Relaxed structures from a DFT study of these cases:
- an O vacancy near the interface of amorphous HfO2 on amorphous InGaZn4O7
- an O vacancy with added 2 H near the interface of amorphous HfO2 on amorphous InGaZn4O7

They can include metastable forms and reference structures, such as a clean host or a free molecule. Learned potentials proposed many of the starting structures, and made any amorphous part.

A periodic cell (Ga11H2Hf40In11O156Zn44, charge +1, net moment 1 μB), relaxed in HSE06:
264
Lattice="11 0 0 0 11 0 0 0 26.5684" pbc="T T T"
O 4.549 8.607 0.061
O 0.031 7.015 0.516
O 3.035 6.514 0.57
In 1.52 2.591 0.821
H 9.683 8.97 0.859
O 7.013 9.136 0.887
In 8.508 10.62 1.05
Zn 7.358 7.164 1.071
Zn 0.163 10.959 1.143
O 1.856 10.008 1.208
O 6.194 5.564 1.288
Zn 2.937 8.433 1.271
Zn 5.943 1.718 1.367
O 1.445 4.537 1.443
O 5.119 10.961 1.453
Zn 4.451 6.085 1.891
Zn 3.29 0.096 2.091
O 10.912 1.745 2.065
Zn 10.18 7.668 2.153
O 7.903 1.125 2.439
Zn 5.671 9.276 2.356
O 2.639 1.897 2.452
O 5.479 3.107 2.614
O 8.826 4.044 2.741
Zn 6.876 4.383 2.692
O 4.333 7.933 2.737
Ga 9.27 2.294 2.845
O 8.402 7.228 2.795
Zn 1.51 5.218 3.211
H 7.424 10.807 3.336
O 3.507 5.524 3.569
O 0.085 6.485 3.637
Zn 1.005 1.926 3.749
In 3.759 3.267 3.682
O 6.945 10.055 3.779
O 10.266 9.153 3.882
O 3.85 10.593 3.961
In 8.96 5.671 4.161
O 1.768 3.601 4.421
Ga 3.757 7.219 4.406
Zn 5.519 0.291 4.53
O 2.195 8.331 4.545
Zn 8.293 8.705 4.48
O 9.976 1.865 4.556
O 6.993 4.909 4.617
Zn 10.168 10.924 4.733
Ga 0.401 7.924 4.761
O 1.239 0.314 5.102
O 4.912 2.144 5.098
Ga 2.671 10.028 5.188
Zn 6.324 3.393 5.531
O 5.059 7.47 5.644
O 8.243 7.188 5.673
Zn 0.987 4.665 5.942
O 9.982 4.944 5.862
Zn 9.529 3.046 6.135
Zn 6.472 6.173 6.11
O 8.847 10.391 6.071
O 5.934 10.9 6.444
O 2.219 6.028 6.458
O 0.022 7.947 6.543
Ga 1.143 1.341 6.672
O 7.724 2.418 6.724
Zn 4.614 1.39 6.848
Zn 5.306 9.011 6.805
Ga 7.649 0.506 6.931
O 0.426 2.985 6.935
O 5.331 4.553 6.926
O 3.285 9.547 6.873
In 9.432 6.568 7.331
O 2.799 1.139 7.438
Zn 10.143 9.566 7.365
Zn 3.647 5.278 7.517
O 0.057 0.292 7.717
Zn 1.882 7.563 7.65
O 7.61 5.54 8.004
O 6.317 8.347 8.369
In 6.548 3.692 8.462
Ga 2.648 10.444 8.479
O 5.216 2.058 8.558
O 7.69 0.258 8.737
Zn 0.634 3.898 8.737
O 10.663 5.583 8.732
O 9.371 8.388 8.747
O 1.431 9.078 8.826
O 3.486 6.895 8.908
O 2.592 4.133 8.958
Zn 3.279 2.345 9.269
Ga 0.232 0.916 9.452
Zn 4.621 8.353 9.507
Zn 5.737 0.534 9.616
In 6.734 6.471 9.637
O 4.181 10.252 9.601
O 2.026 0.751 9.848
O 10.686 2.588 9.821
In 7.693 9.348 9.806
O 5.361 4.9 10.061
In 10.918 8.94 10.298
Zn 8.261 1.356 10.427
O 7.367 3.122 10.41
O 10.1 10.869 10.386
In 3.313 5.505 10.483
Ga 10.271 5.925 10.469
O 8.428 6.117 10.887
O 6.068 8.001 10.877
O 4.068 2.075 11.073
O 0.518 7.131 11.063
O 6.908 10.987 11.085
Zn 5.574 3.334 11.381
O 8.931 8.865 11.486
Zn 8.429 4.265 11.636
In 3.327 10.981 11.551
O 10.428 4.556 11.711
Zn 10.77 2.626 11.781
O 1.595 9.807 11.934
O 2.306 4.607 12.102
O 3.716 6.919 12.084
Zn 2.055 7.958 12.158
Zn 9.415 10.619 12.244
O 9.083 1.6 12.291
Zn 2.751 2.675 12.422
Zn 8.303 7.388 12.55
Ga 5.166 7.957 12.594
O 4.718 9.747 12.585
Zn 6.377 10.787 12.938
O 1.025 1.834 12.986
Zn 0.568 5.448 13.071
O 5.153 4.011 13.177
O 6.547 7.029 13.428
O 3.725 0.939 13.478
O 8.192 4.1 13.562
Zn 3.496 5.111 13.637
Zn 1.048 10.869 13.698
O 6.547 1.617 13.779
O 1.397 7.125 13.771
Ga 8.275 2.272 13.858
O 9.559 6.662 13.878
O 10.211 9.977 13.874
Zn 6.5 5.084 13.978
Zn 10.752 8.125 14.323
O 7.181 9.594 14.277
O 2.969 3.206 14.413
O 10.946 4.27 14.637
Zn 4.084 10.27 14.619
Hf 4.818 2.235 14.683
O 4.526 8.214 14.719
O 2.189 9.739 14.897
Hf 1.148 2.696 14.99
O 9.31 1.526 15.178
Hf 9.294 5.258 15.339
O 3.114 5.767 15.45
Hf 2.582 7.72 15.405
Hf 8.751 10.331 15.372
Hf 6.525 7.844 15.519
O 0.978 0.873 15.626
O 7.286 5.894 15.61
O 4.787 0.695 16.028
O 5.124 3.776 16.039
O 0.656 7.948 16.148
O 8.482 8.347 16.104
O 8.215 3.765 16.237
O 7.551 0.464 16.551
O 10.26 9.996 16.612
O 1.857 3.306 16.811
Hf 1.318 10.271 16.86
O 5.409 6.566 17.003
O 5.889 9.102 17.003
Hf 3.409 4.628 17.117
O 9.836 6.025 17.124
Hf 8.756 2.065 17.215
O 2.908 8.751 17.184
Hf 6.617 4.713 17.364
Hf 10.104 8.038 17.442
Hf 5.863 0.065 17.666
O 10.278 3.497 18.046
O 1.971 0.665 18.101
Hf 4.497 7.929 18.161
O 10.172 1.021 18.29
O 7.267 2.855 18.323
O 3.014 6.214 18.332
Hf 0.935 2.277 18.498
O 4.91 4.256 18.491
O 0.339 9.384 18.633
O 7.708 5.822 18.747
O 8.773 8.66 18.909
O 7.514 0.27 19.011
O 4.723 9.876 18.961
O 5.111 1.47 19.207
O 2.346 3.774 19.203
Hf 9.589 5.084 19.163
O 0.344 6.835 19.326
Hf 9.385 10.596 19.573
O 5.657 7.415 19.805
Hf 4.208 3.195 20.061
Hf 1.885 5.654 20.064
Hf 7.692 7.634 20.239
Hf 7.234 1.974 20.293
Hf 1.084 8.744 20.346
O 8.683 3.622 20.364
O 0.654 1.96 20.504
Hf 4.381 10.953 20.568
O 10.976 4.649 20.713
O 2.771 7.541 20.656
O 2.429 10.256 20.704
O 9.008 1.119 20.833
O 9.031 6.38 20.898
O 5.922 3.402 21.078
O 10.9 10.307 21.053
O 3.36 1.642 21.192
O 3.587 4.929 21.196
O 8.399 9.498 21.296
O 6.196 0.506 21.422
Hf 10.053 2.723 21.539
Hf 4.727 7.367 21.633
Hf 1.593 0.725 21.876
O 4.804 9.415 21.856
O 0.036 7.926 22.028
O 6.77 7.926 22.115
O 1.458 5.878 22.296
Hf 10.265 5.866 22.413
O 7.859 2.52 22.632
O 5.741 5.873 22.639
Hf 6.704 9.985 22.626
O 10.823 1.127 22.948
O 1.704 3.118 22.875
Hf 6.533 4.061 22.93
Hf 9.996 9.826 22.89
Hf 2.925 4.543 23.096
O 1.387 9.729 23.15
O 10.324 3.923 23.185
O 8.298 5.454 23.395
O 3.652 7.444 23.352
Hf 1.629 7.668 23.416
O 4.629 3.43 23.587
O 8.342 10.823 23.577
O 8.957 8.152 23.71
O 2.336 0.929 23.849
Hf 7.152 7.046 24.041
O 5.754 0.617 24.233
O 0.067 6.639 24.422
Hf 7.779 1.531 24.512
Hf 0.524 2.443 24.484
O 6.197 8.91 24.464
Hf 4.067 1.856 24.84
O 2.56 5.693 24.753
O 7.17 3.566 24.919
Zn 9.148 4.136 24.867
O 10.665 9.687 24.982
O 9.537 2.108 25.104
Hf 1.798 10.4 25.134
O 5.659 6.107 25.218
O 2.155 8.369 25.28
Hf 3.998 7.172 25.392
O 2.407 2.976 25.515
Hf 9.928 7.905 25.542
O 0.018 4.103 25.734
O 3.701 10.99 25.73
O 8.21 6.955 25.886
Hf 5.628 10.225 25.99
O 0.827 0.965 26.092
Zn 5.92 4.382 26.234
O 7.26 0.569 26.291
Hf 1.211 5.604 26.325
O 5.061 2.616 26.382
